Relaxed point defects in Hf2BN (Cmcm)

Each is one defect in a periodic cell, named by the atoms that it adds and removes. Nearby atoms may have rearranged, and its site needn't be the most stable one. Unless it was free, the lattice is the bulk crystal's, which may come from another functional.

Ge in place of one N atom (B18GeHf36N17), relaxed in r2SCAN:
72
Lattice="0 0 9.539 5.0027 -9.2581 0 20.0108 -18.5162 0" pbc="T T T"
N 21.648 -24.225 0.795
Hf 21.676 -22.028 0.795
B 18.303 -19.084 0.795
Hf 16.701 -17.192 0.795
N 13.371 -14.967 0.795
Hf 13.343 -12.77 0.795
Hf 10.005 -12.607 0.795
B 6.711 -9.826 0.795
B 10.005 -9.723 0.795
Hf 5.003 -8.177 0.795
Hf 8.312 -7.934 0.795
Ge 5.003 -5.811 0.795
N 20.011 -22.061 2.392
Hf 20.011 -19.882 2.404
Hf 16.659 -19.845 2.398
B 18.329 -18.105 2.394
B 15.008 -18.02 2.381
Hf 15.008 -14.961 2.377
N 11.713 -12.77 2.412
Hf 8.354 -10.587 2.398
B 6.684 -8.847 2.394
N 3.296 -3.512 2.412
Hf 11.817 -14.913 2.489
Hf 3.191 -5.655 2.489
Hf 5.003 -7.922 3.947
N 21.626 -24.241 4.015
Hf 21.67 -22.033 3.995
B 18.338 -19.011 3.981
Hf 16.68 -17.193 3.978
N 13.393 -14.983 4.015
Hf 10.005 -12.796 3.979
Hf 13.349 -12.775 3.995
B 6.676 -9.753 3.981
B 10.005 -9.708 3.981
Hf 8.334 -7.935 3.978
N 5.003 -5.713 4.002
N 20.011 -22.042 5.564
Hf 16.665 -19.846 5.564
Hf 20.011 -19.841 5.564
B 15.008 -18.038 5.564
B 18.35 -18.045 5.564
Hf 11.67 -14.951 5.564
Hf 15.008 -14.946 5.564
N 11.674 -12.787 5.564
Hf 8.349 -10.588 5.564
B 6.664 -8.787 5.564
Hf 3.338 -5.693 5.564
N 3.334 -3.528 5.564
N 21.626 -24.241 7.114
Hf 21.67 -22.033 7.134
B 18.338 -19.011 7.148
N 13.393 -14.983 7.114
Hf 10.005 -12.796 7.15
Hf 13.349 -12.775 7.134
B 6.676 -9.753 7.148
B 10.005 -9.708 7.148
N 5.003 -5.713 7.127
Hf 16.68 -17.193 7.15
Hf 5.003 -7.922 7.182
Hf 8.334 -7.935 7.15
Hf 11.817 -14.913 8.64
Hf 3.191 -5.655 8.64
N 20.011 -22.061 8.737
Hf 20.011 -19.882 8.725
Hf 16.659 -19.845 8.731
B 18.329 -18.105 8.735
B 15.008 -18.02 8.748
N 11.713 -12.77 8.717
Hf 8.354 -10.587 8.731
B 6.684 -8.847 8.735
N 3.296 -3.512 8.717
Hf 15.008 -14.961 8.752
